Relaxed surfaces of MoO3 (P21212)

Miller indices refer to the conventional cell with roughly a = 20.2 Å, b = 7.7 Å, c = 7.3 Å. A slab's termination, or an adsorbate's site, needn't be the most stable one. Unless it was free, the lattice is the bulk crystal's, which may come from another functional.

A (010) slab (20 Mo and 60 O atoms), relaxed in r2SCAN:
80
Lattice="7.3291 0 0 0 20.2409 0 0 0 22.3702" pbc="T T F"
O 5.531 8.212 7.03
O 5.44 18.52 7.039
O 1.71 1.79 7.097
O 1.942 12.028 7.09
O 7.236 15.177 7.058
Mo 5.693 8.189 8.683
Mo 1.988 12.177 8.748
Mo 7.095 15.212 8.716
Mo 5.47 18.596 8.7
Mo 1.643 1.726 8.758
O 0.141 8.586 8.885
O 5.095 0.103 9.024
O 1.161 3.758 9.028
O 6.102 6.364 8.995
O 1.373 13.834 9.02
O 5.936 16.568 8.984
O 3.545 18.077 9.026
O 7.292 18.774 9.04
O 7.16 1.534 9.06
O 3.578 2.259 9.1
O 3.708 7.858 9.087
O 2.234 10.094 9.11
O 5.263 10.098 9.088
O 0.077 11.593 9.124
O 3.817 12.329 9.071
O 6.031 13.735 9.059
O 1.256 16.582 9.069
O 2.029 20.221 9.105
O 5.903 3.73 9.325
O 1.351 6.455 9.299
Mo 2.031 8.384 9.535
Mo 5.662 11.843 9.541
Mo 1.79 18.25 9.509
Mo 5.325 2.051 9.587
Mo 0.143 5.134 9.596
O 5.653 8.324 11.129
O 1.96 11.872 11.134
O 0.045 15.177 11.077
O 5.336 18.378 11.093
O 1.767 1.97 11.159
O 1.96 8.369 11.236
O 5.653 11.917 11.242
O 1.767 18.271 11.211
O 5.336 1.863 11.277
O 0.045 5.064 11.293
Mo 5.662 8.398 12.829
Mo 2.031 11.857 12.835
Mo 0.143 15.107 12.774
Mo 5.325 18.189 12.784
Mo 1.79 1.991 12.861
O 5.903 16.511 13.045
O 1.351 13.786 13.072
O 0.077 8.648 13.246
O 2.029 0.02 13.265
O 7.292 1.467 13.33
O 3.545 2.164 13.344
O 1.256 3.659 13.301
O 6.031 6.506 13.312
O 3.817 7.912 13.299
O 2.234 10.147 13.26
O 5.263 10.143 13.282
O 3.708 12.383 13.283
O 1.161 16.483 13.342
O 3.578 17.982 13.271
O 7.16 18.707 13.31
O 5.095 20.138 13.346
O 5.936 3.673 13.386
O 1.373 6.407 13.351
O 6.102 13.877 13.375
O 0.141 11.655 13.485
Mo 1.988 8.064 13.622
Mo 1.643 18.515 13.613
Mo 5.47 1.645 13.67
Mo 7.095 5.029 13.654
Mo 5.693 12.052 13.687
O 5.44 1.721 15.332
O 7.236 5.064 15.312
O 1.942 8.213 15.28
O 5.531 12.029 15.34
O 1.71 18.45 15.274

A (010) slab (20 Mo and 60 O atoms), relaxed in r2SCAN with the first 45 atoms held:
80
Lattice="7.3291 0 0 0 20.2409 0 0 0 22.3702" pbc="T T F"
O 1.71 1.79 5.847
O 5.531 8.212 5.78
O 1.942 12.028 5.84
O 7.236 15.177 5.808
O 5.44 18.52 5.789
Mo 5.693 8.189 7.433
Mo 1.643 1.726 7.508
Mo 1.988 12.177 7.498
Mo 7.095 15.212 7.466
Mo 5.47 18.596 7.45
O 0.141 8.586 7.635
O 6.102 6.364 7.745
O 5.936 16.568 7.734
O 5.095 0.103 7.774
O 7.16 1.534 7.81
O 3.578 2.259 7.85
O 1.161 3.758 7.778
O 3.708 7.858 7.837
O 5.263 10.098 7.838
O 3.817 12.329 7.821
O 6.031 13.735 7.809
O 1.373 13.834 7.77
O 1.256 16.582 7.819
O 3.545 18.077 7.776
O 7.292 18.774 7.79
O 2.234 10.094 7.86
O 0.077 11.593 7.874
O 2.029 20.221 7.855
O 1.351 6.455 8.049
O 5.903 3.73 8.075
Mo 5.325 2.051 8.337
Mo 0.143 5.134 8.346
Mo 2.031 8.384 8.285
Mo 5.662 11.843 8.291
Mo 1.79 18.25 8.259
O 0.045 15.177 9.827
O 5.336 18.378 9.843
O 1.767 1.97 9.909
O 5.653 8.324 9.879
O 1.96 11.872 9.884
O 5.336 1.863 10.027
O 0.045 5.064 10.043
O 1.96 8.369 9.986
O 5.653 11.917 9.992
O 1.767 18.271 9.961
Mo 7.239 15.228 11.522
Mo 5.331 18.483 11.543
Mo 1.722 1.747 11.595
Mo 5.582 8.173 11.577
Mo 2.043 12.131 11.566
O 1.463 13.819 11.804
O 6.028 16.545 11.809
O 2.092 20.211 11.913
O 5.142 20.204 11.914
O 7.29 1.486 11.965
O 6.118 6.489 11.956
O 3.816 7.958 11.996
O 3.8 12.366 11.984
O 6.199 13.849 12.049
O 3.545 2.2 12.136
O 1.443 6.452 12.085
O 0.089 8.662 12.104
O 5.338 10.083 12.133
O 3.668 17.97 12.064
O 7.231 18.69 12.135
O 1.322 3.626 12.153
O 5.983 3.726 12.152
O 2.288 10.225 12.173
O 0.21 11.639 12.167
O 1.27 16.464 12.161
Mo 5.396 2.055 12.381
Mo 0.266 5.119 12.404
Mo 1.903 8.459 12.418
Mo 5.729 11.847 12.412
Mo 1.676 18.294 12.394
O 5.484 1.831 14.03
O 1.797 18.4 14.047
O 0.098 5.179 14.059
O 1.969 8.318 14.074
O 5.611 11.985 14.066

A (010) slab (20 Mo and 60 O atoms), relaxed in HSE06+D4 with the first 45 atoms held:
80
Lattice="7.3291 0 0 0 20.2409 0 0 0 22.3702" pbc="T T F"
O 1.71 1.79 5.847
O 5.531 8.212 5.78
O 1.942 12.028 5.84
O 7.236 15.177 5.808
O 5.44 18.52 5.789
Mo 5.693 8.189 7.433
Mo 1.643 1.726 7.508
Mo 1.988 12.177 7.498
Mo 7.095 15.212 7.466
Mo 5.47 18.596 7.45
O 0.141 8.586 7.635
O 6.102 6.364 7.745
O 5.936 16.568 7.734
O 5.095 0.103 7.774
O 7.16 1.534 7.81
O 3.578 2.259 7.85
O 1.161 3.758 7.778
O 3.708 7.858 7.837
O 5.263 10.098 7.838
O 3.817 12.329 7.821
O 6.031 13.735 7.809
O 1.373 13.834 7.77
O 1.256 16.582 7.819
O 3.545 18.077 7.776
O 7.292 18.774 7.79
O 2.234 10.094 7.86
O 0.077 11.593 7.874
O 2.029 20.221 7.855
O 1.351 6.455 8.049
O 5.903 3.73 8.075
Mo 5.325 2.051 8.337
Mo 0.143 5.134 8.346
Mo 2.031 8.384 8.285
Mo 5.662 11.843 8.291
Mo 1.79 18.25 8.259
O 0.045 15.177 9.827
O 5.336 18.378 9.843
O 1.767 1.97 9.909
O 5.653 8.324 9.879
O 1.96 11.872 9.884
O 5.336 1.863 10.027
O 0.045 5.064 10.043
O 1.96 8.369 9.986
O 5.653 11.917 9.992
O 1.767 18.271 9.961
Mo 0.153 15.094 11.507
Mo 5.311 18.169 11.515
Mo 1.797 2.013 11.596
Mo 5.672 8.41 11.563
Mo 2.042 11.846 11.568
O 1.338 13.779 11.79
O 5.88 16.513 11.758
O 1.993 0.018 11.991
O 1.255 3.656 12.012
O 6.026 6.5 12.041
O 3.818 7.928 12.031
O 0.067 8.626 11.963
O 5.283 10.139 11.993
O 2.204 10.152 11.976
O 3.694 12.363 12.01
O 3.581 18.003 11.992
O 7.155 18.682 12.046
O 7.289 1.485 12.075
O 3.526 2.142 12.069
O 5.929 3.685 12.108
O 1.385 6.414 12.071
O 6.096 13.867 12.097
O 1.14 16.461 12.065
O 5.118 20.142 12.067
O 0.139 11.667 12.231
Mo 2 8.045 12.335
Mo 1.619 18.538 12.323
Mo 5.49 1.622 12.386
Mo 7.064 5.031 12.366
Mo 5.719 12.056 12.403
O 5.43 1.711 14.03
O 7.235 5.059 14.007
O 1.932 8.213 13.974
O 5.528 12.025 14.037
O 1.707 18.452 13.966
